Relaxed structures from a DFT study of a Ga vacancy near the interface of Al2O3 on GaN(0001)

They can include metastable forms and reference structures, such as a clean host or a free molecule. Learned potentials proposed many of the starting structures, and made any amorphous part.

A periodic cell (Al52Ga74H4N75O79, charge +1, net moment 4 μB), relaxed in r2SCAN:
284
Lattice="11.4785 0 0 -0.4415 11.47 0 -0.3313 -0.3754 23.6772" pbc="T T T"
N 7.859 5.496 0.045
N 0.792 10.088 0.035
N 8.738 2.455 0.105
N 2.52 4.004 0.072
N 10.951 4.785 0.116
N 6.537 0.172 0.228
N 0.332 1.687 0.188
N 4.746 6.264 0.17
N 1.678 7.062 0.243
N 6.961 8.552 0.155
N 3.902 9.368 0.181
N 10.043 7.834 0.287
N 9.152 10.889 0.282
Ga 5.155 1.481 0.663
Ga 2.155 2.194 0.691
Ga 7.35 3.73 0.656
Ga 4.306 4.459 0.731
Ga 2.541 10.629 0.735
Ga 8.298 0.731 0.844
Ga 10.472 3.009 0.76
Ga 1.222 5.242 0.79
Ga 9.58 6.005 0.787
Ga 6.553 6.748 0.753
Ga 3.473 7.578 0.797
Ga 0.34 8.359 0.825
Ga 5.664 9.83 0.814
Ga 10.964 11.337 0.79
Ga 8.686 9.085 0.875
N 5.182 1.438 2.661
N 2.107 2.2 2.668
N 10.498 2.974 2.718
N 7.391 3.719 2.661
N 4.303 4.479 2.697
N 1.227 5.265 2.738
N 9.617 6.018 2.741
N 6.526 6.78 2.745
N 3.43 7.57 2.738
N 2.537 10.623 2.705
N 10.95 11.374 2.737
N 8.284 0.688 2.776
N 0.351 8.332 2.765
N 8.722 9.087 2.803
N 5.643 9.853 2.756
Ga 3.427 0.937 3.334
Ga 5.637 3.21 3.318
Ga 2.544 3.973 3.347
Ga 7.842 5.49 3.311
Ga 4.75 6.267 3.303
Ga 6.504 0.183 3.359
Ga 0.349 1.698 3.35
Ga 8.725 2.481 3.361
Ga 10.942 4.749 3.377
Ga 1.669 7.045 3.381
Ga 10.058 7.803 3.379
Ga 6.95 8.559 3.373
Ga 3.864 9.36 3.359
Ga 0.792 10.114 3.395
Ga 9.177 10.882 3.389
N 8.022 5.345 5.235
N 4.516 6.222 5.227
N 6.513 0.191 5.315
N 3.418 0.937 5.3
N 0.342 1.694 5.313
N 8.742 2.458 5.325
N 5.64 3.216 5.289
N 2.529 3.972 5.313
N 10.951 4.745 5.338
N 1.654 7.044 5.336
N 10.069 7.809 5.338
N 7.019 8.81 5.29
N 3.857 9.366 5.319
N 0.78 10.108 5.343
N 9.19 10.885 5.344
Ga 4.306 4.448 5.943
Ga -0.083 -0.079 5.997
Ga 8.287 0.671 5.968
Ga 5.173 1.443 5.953
Ga 2.095 2.192 5.977
Ga 10.508 2.961 5.981
Ga 7.387 3.69 5.977
Ga 1.232 5.259 5.99
Ga 9.653 6.043 5.991
Ga 3.4 7.61 5.972
Ga 0.347 8.331 5.993
Ga 8.794 9.096 6.003
Ga 5.59 9.901 5.986
Ga 2.532 10.639 5.977
N -0.072 -0.093 7.95
N 8.292 0.665 7.919
N 5.172 1.454 7.897
N 2.095 2.199 7.936
N 10.519 2.952 7.941
N 7.413 3.731 7.911
N 4.312 4.502 7.872
N 9.619 6.024 7.926
N 3.417 7.584 7.904
N 0.345 8.315 7.944
N 8.778 9.094 7.936
N 5.623 9.892 7.917
N 2.532 10.63 7.925
N 1.222 5.261 7.959
N 6.545 6.823 8.121
Ga 5.634 3.23 8.524
Ga 4.726 6.29 8.476
Ga 6.992 8.67 8.53
Ga 6.51 0.217 8.571
Ga 3.42 0.932 8.593
Ga 0.35 1.669 8.638
Ga 8.746 2.443 8.554
Ga 2.565 3.972 8.552
Ga 10.916 4.742 8.591
Ga 7.88 5.495 8.576
Ga 1.667 7.057 8.588
Ga 10.072 7.789 8.611
Ga 3.858 9.371 8.56
Ga 0.79 10.086 8.624
Ga 9.203 10.89 8.594
N 5.635 3.255 10.44
N 4.784 6.324 10.404
N 6.487 0.257 10.512
N 3.4 0.927 10.543
N 8.745 2.451 10.486
N 2.605 3.978 10.506
N 7.825 5.528 10.533
N 6.994 8.68 10.459
N 3.855 9.38 10.489
N 9.221 10.89 10.534
N 0.348 1.637 10.628
N 10.882 4.744 10.559
N 1.7 7.032 10.563
N 10.073 7.754 10.553
N 0.802 10.021 10.582
Ga 1.23 5.218 11.016
Ga 7.396 3.714 11.064
Ga 4.381 4.557 11.077
Ga 6.518 6.873 11.074
Ga 3.49 7.593 11.094
Ga 8.782 9.116 11.111
Ga 5.631 9.932 11.078
Ga 8.282 0.67 11.192
Ga 5.143 1.524 11.184
Ga 2.125 2.214 11.211
Ga 10.48 2.929 11.155
Ga 2.537 10.615 11.218
Ga 9.546 6.02 11.294
Ga 0.344 8.241 11.27
Ga -0.506 11.275 11.312
H 8.311 0.606 12.723
O 1.108 5.035 12.842
O 6.591 7.393 12.833
O 7.32 3.363 12.88
O 4.786 4.79 12.909
O 3.89 7.506 12.887
O 9.079 8.966 12.932
O 5.334 10.005 12.886
O 4.776 1.954 12.951
O 1.836 2.458 13.042
O 10.399 3.008 13.085
O 9.039 6.132 13.14
O -0.246 10.712 13.1
O 2.556 10.834 13.094
O 0.23 7.855 13.167
Al 8.146 7.675 13.675
Al 5.607 3.317 13.752
Al 0.515 3.596 13.8
Al 5.301 8.389 13.815
Al 8.732 2.905 13.895
Al 4.035 6.067 13.923
Al 0.844 6.384 13.949
Al 4.161 10.901 13.952
Al 10.574 9.205 14.085
Al 1.136 11.14 14.316
Al 2.857 2.402 14.516
O 8.659 1.332 14.754
O -0.282 5.232 14.831
O 2.436 6.203 14.762
Al 9.346 5.738 14.923
O 6.968 8.627 14.856
O 5.542 0.477 15.011
O 4.122 3.616 14.988
O 4.251 9.424 14.977
O 5.089 6.863 15.062
O 9.65 7.628 15.104
O 3.057 0.742 15.209
O 0.426 0.785 15.186
O 6.654 2.982 15.229
O 8.979 4.021 15.189
O 0.712 9.621 15.233
O 9.445 10.251 15.225
Al 10.151 0.508 15.378
O 1.374 3.146 15.356
Al 7.029 1.178 15.595
O 7.534 5.949 15.652
Al 7.961 9.648 15.948
Al 6.505 7.324 16.132
Al 7.46 4.229 16.29
Al 4.506 0.848 16.501
Al 2.429 6.505 16.509
Al 0.633 1.99 16.638
Al -0.148 5.085 16.638
O 7.255 11.1 16.565
Al 4.339 3.973 16.721
Al 4.076 9.169 16.668
O 10.33 1.465 16.841
O 0.744 6.537 16.877
O 2.598 8.225 16.853
Al 0.975 9.085 16.891
O 9.735 5.831 16.963
Al 9.618 7.616 17.026
O 7.969 8.277 17.087
O 6.149 1.45 17.21
O 3.811 2.376 17.27
O 5.917 4.536 17.362
O 3.22 5.219 17.416
O 5.33 8.061 17.353
O 10.762 8.91 17.438
O 0.017 3.577 17.51
O 3.98 10.763 17.464
O 8.499 3.828 17.775
Al 9.545 2.462 18.032
Al 7.14 0.373 18.084
O 1.517 1.407 18.125
O 1.553 9.857 18.473
Al 9.057 5.367 18.699
O 8.489 1.191 18.764
Al 3.282 2.32 18.955
O 9.692 7.225 19.007
Al 5.069 7.681 19.066
Al 10.268 9.315 19.117
Al 1.531 -0.019 19.205
Al 5.885 4.641 19.188
O 5.904 10.8 19.258
O -0.632 11.031 19.305
Al 0.308 3.475 19.383
O 2.133 3.683 19.36
Al 2.922 5.326 19.374
O 4.643 6.015 19.425
O 3.745 8.818 19.434
O 8.679 10.128 19.365
Al 4.09 10.66 19.363
O 10.558 2.206 19.5
O 10.7 4.963 19.459
O 1.665 6.647 19.454
O 3.392 0.608 19.603
Al 1.939 8.451 19.649
Al 9.861 0.508 19.681
O 4.802 3.274 19.663
O 7.526 5.212 19.704
Al -0.201 6.673 19.82
O 6.496 8.097 19.941
Al 7.109 9.691 19.869
O 0.109 8.51 20.081
O 1.576 -0.279 21.138
O 6.727 2.083 21.341
O 0.529 3.619 21.311
O 3.036 5.144 21.306
O 3.978 10.628 21.328
O 9.323 0.633 21.415
Al 5.232 2.938 21.537
O 5.8 4.77 21.537
O 2.034 8.65 21.472
O 3.403 2.288 21.555
O 8.954 3.859 21.581
Al 7.595 5.131 21.636
O 10.784 6.322 21.562
O 7.235 9.759 21.642
Al 3.161 0.461 21.67
O 8.017 6.918 21.73
O 4.828 7.642 21.749
O 10.022 9.265 21.743
Al 0.471 9.593 21.76
Al 8.343 2.133 21.891
Al 2.229 3.643 21.854
Al 10.602 4.52 21.904
Al 6.628 8.069 21.884
Al 4.474 5.896 21.977
Al 3.662 9.007 21.999
Al 9.625 7.529 22.136
Al 8.761 10.48 22.138
H -0.021 1.291 22.843
H 6.242 -0.231 22.884
H 1.338 6.712 22.9
N 3.088 0.512 23.65
N 5.258 2.86 23.644

A periodic cell (Al52Ga74H4N75O79, charge +4, net moment 1 μB), relaxed in r2SCAN:
284
Lattice="11.4785 0 0 -0.4415 11.47 0 -0.3313 -0.3754 23.6772" pbc="T T T"
N 5.577 3.233 0
N 0.791 10.09 0.043
N 8.746 2.442 0.1
N 2.542 4.004 0.086
N 10.966 4.776 0.096
N 0.336 1.682 0.195
N 4.733 6.266 0.187
N 6.958 8.564 0.167
N 3.904 9.358 0.212
N 6.534 0.165 0.256
N 1.683 7.064 0.275
N 10.043 7.848 0.317
N 9.149 10.869 0.304
Ga 7.332 3.648 0.641
N 7.86 5.491 0.601
Ga 5.143 1.47 0.663
Ga 2.16 2.194 0.688
Ga 10.481 3.003 0.747
Ga 2.538 10.629 0.729
Ga 8.302 0.715 0.846
Ga 4.316 4.472 0.761
Ga 1.238 5.233 0.779
Ga 9.687 6.025 0.795
Ga 6.488 6.81 0.768
Ga 3.475 7.574 0.835
Ga 0.351 8.372 0.83
Ga 5.661 9.828 0.844
Ga 10.962 11.332 0.791
Ga 8.667 9.078 0.913
N 5.177 1.423 2.678
N 2.116 2.212 2.68
N 10.508 2.963 2.718
N 7.388 3.616 2.727
N 1.245 5.258 2.743
Ga 7.862 5.448 2.677
N 2.531 10.622 2.708
N 8.291 0.661 2.787
N 4.336 4.52 2.779
N 9.683 6.01 2.815
N 6.514 6.792 2.781
N 3.456 7.551 2.81
N 0.356 8.329 2.781
N 5.656 9.826 2.817
N 10.939 11.365 2.75
N 8.683 9.05 2.877
Ga 3.42 0.932 3.326
Ga 0.361 1.688 3.346
Ga 5.631 3.189 3.319
Ga 6.508 0.175 3.357
Ga 8.755 2.441 3.356
Ga 2.566 3.981 3.352
Ga 10.977 4.72 3.374
Ga 4.808 6.3 3.39
Ga 1.674 7.037 3.383
Ga 10.069 7.798 3.382
Ga 3.85 9.371 3.368
Ga 0.791 10.116 3.388
Ga 9.172 10.857 3.394
Ga 6.92 8.505 3.45
N 6.517 0.161 5.324
N 3.407 0.954 5.295
N 0.353 1.687 5.317
N 8.782 2.428 5.327
N 5.643 3.23 5.295
N 2.622 4.032 5.327
N 10.993 4.712 5.344
N 1.688 7.045 5.347
N 10.063 7.807 5.345
N 3.821 9.402 5.326
N 0.765 10.12 5.34
N 9.142 10.797 5.357
N 5.033 6.514 5.511
N 6.763 8.305 5.524
Ga 11.371 -0.092 6.004
Ga 8.292 0.604 5.986
Ga 5.143 1.407 5.962
Ga 2.112 2.223 5.982
Ga 10.54 2.936 6.014
Ga 7.347 3.377 6.034
Ga 4.388 4.525 5.984
Ga 1.306 5.26 6.014
Ga 3.396 7.667 6
Ga 0.388 8.366 6.005
Ga 8.736 9.021 6.039
Ga 5.535 9.905 6.002
Ga 2.5 10.673 5.99
Ga 9.986 6.098 6.07
N 6.226 7.096 6.107
N 6.408 6.929 7.526
N -0.095 -0.085 7.949
N 8.278 0.682 7.919
N 5.161 1.473 7.891
N 2.085 2.221 7.931
N 10.516 2.959 7.949
N 7.401 3.756 7.865
N 4.301 4.535 7.882
N 9.598 6.037 7.898
N 3.381 7.619 7.912
N 0.324 8.328 7.94
N 8.744 9.097 7.942
N 5.587 9.924 7.913
N 2.505 10.656 7.926
N 1.202 5.279 7.964
Ga 5.596 3.244 8.534
Ga 7.834 5.537 8.466
Ga 4.693 6.331 8.458
Ga 6.947 8.701 8.495
Ga 6.495 0.24 8.587
Ga 3.4 0.951 8.607
Ga 8.762 2.444 8.576
Ga 2.549 3.985 8.57
Ga 10.913 4.73 8.624
Ga 1.642 7.075 8.614
Ga 10.06 7.827 8.633
Ga 3.821 9.405 8.582
Ga 0.771 10.105 8.643
Ga 9.189 10.903 8.613
Ga 0.351 1.669 8.656
N 5.629 3.269 10.421
N 7.791 5.573 10.406
N 4.793 6.348 10.353
N 6.97 8.671 10.399
N 6.481 0.263 10.509
N 3.389 0.941 10.541
N 8.733 2.474 10.477
N 2.598 3.993 10.505
N 10.063 7.769 10.543
N 3.837 9.397 10.491
N 9.201 10.903 10.538
N 0.341 1.647 10.628
N 10.866 4.759 10.558
N 1.69 7.046 10.565
N 0.787 10.033 10.585
Ga 7.386 3.748 11.034
Ga 1.223 5.234 11.027
Ga 4.376 4.58 11.064
Ga 6.502 6.889 11.063
Ga 3.485 7.605 11.091
Ga 8.757 9.124 11.106
Ga 5.617 9.935 11.071
Ga 8.266 0.689 11.201
Ga 5.138 1.531 11.18
Ga 2.12 2.227 11.228
Ga 10.473 2.936 11.169
Ga 2.521 10.631 11.233
Ga 9.522 6.037 11.267
Ga 0.336 8.257 11.287
Ga -0.521 11.286 11.331
H 8.302 0.653 12.729
O 7.322 3.403 12.84
O 1.114 5.044 12.836
O 6.604 7.405 12.805
O 4.786 1.959 12.926
O 4.794 4.804 12.878
O 3.901 7.5 12.868
O 9.075 8.975 12.913
O 5.344 9.997 12.874
O 1.818 2.465 13.047
O 10.388 3.01 13.071
O 9.025 6.129 13.093
O -0.246 10.723 13.103
O 2.558 10.841 13.095
O 0.229 7.864 13.159
Al 5.602 3.323 13.724
Al 8.152 7.68 13.669
Al 0.495 3.613 13.802
Al 5.309 8.383 13.812
Al 8.71 2.894 13.878
Al 4.037 6.065 13.913
Al 0.853 6.396 13.946
Al 4.167 10.886 13.943
Al 10.574 9.214 14.089
Al 1.137 11.151 14.33
Al 2.825 2.407 14.528
O 8.66 1.324 14.746
O -0.281 5.228 14.799
O 2.444 6.21 14.754
O 6.972 8.623 14.841
O 4.103 3.622 14.946
Al 9.352 5.73 14.89
O 5.53 0.474 14.998
O 5.101 6.859 15.043
O 4.256 9.414 14.967
O 9.655 7.621 15.069
O 0.422 0.792 15.196
O 3.039 0.75 15.213
O 6.665 2.967 15.175
O 8.984 4.017 15.157
O 0.714 9.624 15.229
O 9.444 10.247 15.223
Al 10.148 0.505 15.385
O 1.351 3.164 15.366
Al 7.025 1.166 15.581
O 7.548 5.949 15.62
Al 7.956 9.646 15.942
Al 6.514 7.317 16.119
Al 7.463 4.219 16.233
Al 4.503 0.845 16.489
Al 2.434 6.514 16.502
Al 0.619 1.992 16.65
Al -0.117 5.066 16.601
O 7.244 11.095 16.558
Al 4.295 3.973 16.672
Al 4.086 9.168 16.661
O 10.325 1.457 16.856
O 9.76 5.822 16.922
O 0.748 6.532 16.851
O 2.605 8.229 16.857
Al 0.987 9.094 16.887
Al 9.634 7.613 16.994
O 7.981 8.265 17.069
O 6.144 1.455 17.195
O 3.8 2.379 17.248
O 5.89 4.53 17.259
O 5.341 8.055 17.348
O 3.21 5.216 17.412
O 10.772 8.904 17.426
O 0.018 3.585 17.525
O 3.981 10.762 17.461
O 8.493 3.817 17.733
Al 9.515 2.443 18.036
Al 7.121 0.364 18.075
O 1.521 1.426 18.151
O 1.555 9.856 18.482
Al 9.09 5.364 18.605
O 8.466 1.176 18.776
Al 3.238 2.304 18.919
Al 5.841 4.633 19.038
O 9.693 7.193 18.982
Al 5.077 7.679 19.059
Al 10.279 9.327 19.094
Al 1.53 -0.022 19.216
O 5.902 10.778 19.257
O -0.633 11.04 19.299
Al 0.299 3.461 19.384
O 2.13 3.682 19.381
Al 2.918 5.324 19.372
O 4.653 6.005 19.411
O 3.749 8.805 19.447
O 8.688 10.114 19.384
Al 4.087 10.649 19.359
O 10.526 2.21 19.513
O 10.665 4.94 19.508
O 7.483 5.24 19.541
O 1.653 6.637 19.46
O 3.395 0.607 19.611
O 4.81 3.298 19.649
Al 9.849 0.498 19.685
Al 1.937 8.443 19.653
Al -0.212 6.671 19.82
Al 7.112 9.676 19.871
O 6.506 8.071 19.96
O 0.096 8.512 20.084
O 1.575 -0.284 21.146
O 6.715 2.082 21.35
O 0.529 3.608 21.326
O 3.066 5.132 21.312
Al 7.597 5.142 21.311
O 3.977 10.619 21.343
O 9.315 0.625 21.428
Al 5.228 2.95 21.495
O 2.028 8.636 21.485
O 3.425 2.29 21.566
O 8.892 3.908 21.598
O 5.871 4.785 21.625
O 10.776 6.334 21.575
Al 3.168 0.459 21.657
O 7.24 9.733 21.652
Al 2.239 3.637 21.845
O 7.992 6.831 21.796
O 4.829 7.635 21.773
O 10.015 9.245 21.774
Al 0.466 9.584 21.754
Al 8.332 2.123 21.88
Al 10.594 4.531 21.86
Al 6.619 8.054 21.887
Al 4.492 5.891 21.987
Al 3.656 8.998 22.01
Al 8.758 10.466 22.146
Al 9.612 7.52 22.155
H -0.009 1.28 22.849
H 6.231 -0.259 22.91
H 1.368 6.731 22.93
N 3.086 0.509 23.655

A periodic cell (Al52Ga74H4N75O79, charge +3), relaxed in r2SCAN:
284
Lattice="11.4785 0 0 -0.4415 11.47 0 -0.3313 -0.3754 23.6772" pbc="T T T"
N 0.795 10.089 0.043
N 8.749 2.441 0.101
N 2.544 4.003 0.091
N 10.97 4.776 0.102
N 0.339 1.681 0.197
N 4.736 6.265 0.184
N 6.962 8.564 0.162
N 3.909 9.356 0.215
N 6.537 0.162 0.257
N 1.689 7.063 0.277
N 10.049 7.846 0.312
N 9.152 10.869 0.302
Ga 7.335 3.651 0.649
N 7.861 5.493 0.588
Ga 5.148 1.469 0.671
Ga 2.164 2.192 0.697
Ga 2.543 10.626 0.738
Ga 10.483 3.002 0.755
Ga 4.321 4.474 0.772
Ga 1.243 5.235 0.791
Ga 9.686 6.026 0.802
Ga 6.488 6.813 0.78
Ga 0.356 8.37 0.835
Ga 10.965 11.331 0.797
Ga 8.304 0.713 0.852
Ga 3.482 7.57 0.851
Ga 8.67 9.075 0.917
Ga 5.667 9.823 0.858
N 5.182 1.42 2.678
N 2.119 2.21 2.682
N 10.509 2.964 2.721
N 7.389 3.618 2.721
N 1.247 5.258 2.748
Ga 7.859 5.455 2.691
N 2.537 10.619 2.711
N 8.293 0.662 2.789
N 4.34 4.517 2.773
N 9.684 6.011 2.813
N 6.514 6.796 2.776
N 3.465 7.545 2.814
N 0.363 8.327 2.782
N 5.665 9.819 2.82
N 10.944 11.365 2.751
N 8.691 9.051 2.869
Ga 3.425 0.93 3.334
Ga 5.631 3.187 3.328
Ga 6.51 0.166 3.37
Ga 0.363 1.687 3.353
Ga 8.753 2.443 3.364
Ga 2.571 3.982 3.36
Ga 10.978 4.723 3.382
Ga 4.821 6.293 3.438
Ga 1.685 7.039 3.397
Ga 10.074 7.801 3.39
Ga 3.859 9.365 3.382
Ga 0.796 10.114 3.396
Ga 9.174 10.855 3.401
Ga 6.934 8.497 3.488
N 6.514 0.145 5.331
N 3.409 0.954 5.298
N 0.352 1.689 5.32
N 8.775 2.438 5.329
N 5.641 3.222 5.297
N 2.619 4.031 5.329
N 10.984 4.719 5.346
N 10.07 7.812 5.346
N 3.821 9.402 5.332
N 0.767 10.121 5.343
N 1.702 7.048 5.355
N 9.142 10.802 5.359
N 5.007 6.478 5.494
N 6.795 8.328 5.518
Ga 11.367 -0.095 6.004
Ga 8.285 0.607 5.986
Ga 5.15 1.401 5.964
Ga 2.115 2.227 5.983
Ga 10.536 2.94 6.013
Ga 7.344 3.411 6.031
Ga 4.399 4.553 5.971
Ga 1.304 5.267 6.014
N 6.428 6.914 6.026
Ga 3.447 7.645 6.001
Ga 0.394 8.361 6.006
Ga 8.706 9.009 6.024
Ga 5.56 9.853 6.006
Ga 2.509 10.666 5.991
Ga 9.951 6.101 6.065
N 6.445 6.902 7.581
N -0.099 -0.082 7.95
N 8.275 0.688 7.921
N 5.159 1.476 7.895
N 2.084 2.225 7.933
N 10.514 2.962 7.948
N 7.401 3.762 7.868
N 4.302 4.542 7.879
N 9.593 6.037 7.899
N 3.379 7.623 7.921
N 0.323 8.331 7.943
N 8.738 9.099 7.937
N 5.585 9.929 7.924
N 2.502 10.661 7.929
N 1.199 5.281 7.965
Ga 7.79 5.581 8.437
Ga 4.718 6.347 8.44
Ga 5.596 3.253 8.525
Ga 6.933 8.674 8.476
Ga 6.492 0.236 8.583
Ga 3.4 0.955 8.604
Ga 0.348 1.673 8.65
Ga 8.752 2.456 8.567
Ga 2.554 3.994 8.561
Ga 10.903 4.739 8.614
Ga 1.647 7.08 8.607
Ga 10.052 7.829 8.62
Ga 3.821 9.406 8.577
Ga 0.769 10.107 8.638
Ga 9.18 10.899 8.602
N 5.626 3.273 10.419
N 7.789 5.576 10.403
N 4.79 6.352 10.35
N 6.968 8.672 10.395
N 6.479 0.268 10.512
N 3.388 0.946 10.542
N 8.73 2.479 10.473
N 2.595 3.996 10.502
N 10.06 7.772 10.538
N 3.834 9.401 10.494
N 9.198 10.906 10.534
N 0.339 1.651 10.626
N 10.863 4.762 10.554
N 1.687 7.048 10.565
N 0.785 10.037 10.585
Ga 7.385 3.758 11.024
Ga 1.219 5.236 11.016
Ga 4.375 4.587 11.053
Ga 6.501 6.89 11.053
Ga 3.485 7.606 11.083
Ga 8.752 9.125 11.093
Ga 5.619 9.935 11.06
Ga 8.265 0.694 11.192
Ga 5.137 1.537 11.176
Ga 2.118 2.233 11.221
Ga 10.47 2.94 11.157
Ga 9.512 6.038 11.25
Ga 2.52 10.635 11.229
Ga 0.332 8.258 11.276
Ga -0.524 11.288 11.321
H 8.312 0.668 12.722
O 7.319 3.408 12.838
O 1.112 5.044 12.831
O 6.598 7.401 12.803
O 4.786 1.959 12.929
O 4.784 4.803 12.877
O 3.893 7.501 12.867
O 9.072 8.978 12.907
O 5.348 9.993 12.87
O 1.817 2.468 13.046
O 10.387 3.011 13.067
O 9.024 6.134 13.09
O -0.248 10.726 13.099
O 2.56 10.848 13.097
O 0.226 7.87 13.158
Al 5.601 3.328 13.716
Al 8.149 7.681 13.655
Al 0.494 3.613 13.793
Al 5.306 8.377 13.802
Al 8.71 2.895 13.868
Al 4.028 6.065 13.91
Al 0.848 6.397 13.934
Al 4.174 10.879 13.934
Al 10.571 9.217 14.075
Al 1.136 11.158 14.32
Al 2.823 2.414 14.526
O 8.655 1.329 14.748
O -0.286 5.234 14.795
O 2.434 6.213 14.755
O 6.971 8.619 14.839
O 4.1 3.627 14.949
Al 9.347 5.732 14.882
O 5.523 0.471 14.997
O 5.096 6.855 15.041
O 4.255 9.41 14.964
O 9.655 7.622 15.068
O 0.414 0.8 15.181
O 3.027 0.763 15.223
O 6.657 2.968 15.176
O 8.982 4.016 15.151
O 0.716 9.638 15.23
O 9.443 10.245 15.217
Al 10.143 0.504 15.376
O 1.343 3.171 15.367
Al 7.018 1.167 15.576
O 7.544 5.945 15.621
Al 7.955 9.643 15.937
Al 6.511 7.314 16.112
Al 7.464 4.215 16.232
Al 4.495 0.844 16.486
Al 2.425 6.507 16.505
Al 0.618 1.982 16.643
Al -0.128 5.049 16.594
O 7.242 11.092 16.552
Al 4.302 3.974 16.673
Al 4.08 9.162 16.657
O 10.326 1.432 16.86
O 9.754 5.821 16.919
O 0.748 6.496 16.882
O 2.593 8.227 16.853
Al 0.989 9.117 16.887
Al 9.637 7.612 16.988
O 7.982 8.264 17.066
O 6.142 1.45 17.192
O 3.804 2.381 17.253
O 5.896 4.526 17.268
O 5.338 8.052 17.344
O 3.22 5.219 17.412
O 10.778 8.901 17.425
O -0.011 3.563 17.519
O 3.977 10.758 17.456
O 8.497 3.812 17.731
Al 9.533 2.444 18.029
Al 7.126 0.364 18.071
O 1.519 1.42 18.145
O 1.558 9.862 18.485
Al 9.092 5.362 18.602
O 8.471 1.179 18.77
Al 3.248 2.309 18.926
Al 5.845 4.631 19.047
O 9.697 7.197 18.979
Al 5.079 7.678 19.057
Al 10.278 9.319 19.095
Al 1.53 -0.019 19.219
O 5.903 10.779 19.252
O -0.633 11.034 19.303
Al 0.299 3.461 19.384
O 2.127 3.683 19.365
Al 2.923 5.322 19.372
O 4.658 6.005 19.411
O 3.75 8.805 19.437
O 8.686 10.112 19.372
Al 4.087 10.649 19.356
O 10.531 2.205 19.517
O 10.673 4.942 19.49
O 7.49 5.236 19.545
O 1.663 6.637 19.468
O 3.397 0.608 19.609
Al 9.848 0.496 19.681
O 4.81 3.297 19.654
Al 1.941 8.443 19.654
Al -0.206 6.668 19.813
Al 7.112 9.676 19.868
O 6.508 8.071 19.956
O 0.101 8.509 20.08
O 1.576 -0.281 21.146
O 6.721 2.089 21.343
O 0.534 3.615 21.323
O 3.072 5.125 21.31
Al 7.603 5.142 21.32
O 3.977 10.616 21.34
O 9.314 0.622 21.424
Al 5.231 2.95 21.511
O 2.032 8.64 21.484
O 3.421 2.289 21.563
O 8.901 3.907 21.598
O 5.873 4.787 21.618
O 10.777 6.33 21.567
O 7.244 9.734 21.647
Al 3.17 0.458 21.664
O 7.997 6.835 21.789
O 4.829 7.636 21.767
O 10.017 9.245 21.766
Al 0.47 9.585 21.758
Al 8.335 2.123 21.884
Al 2.241 3.638 21.859
Al 10.6 4.531 21.876
Al 6.621 8.055 21.89
Al 4.494 5.891 21.991
Al 3.659 8.998 22.019
Al 8.761 10.466 22.149
Al 9.617 7.518 22.155
H 6.234 -0.264 22.913
H -0.006 1.28 22.852
H 1.377 6.729 22.933
N 3.09 0.508 23.656
N 5.248 2.856 23.67
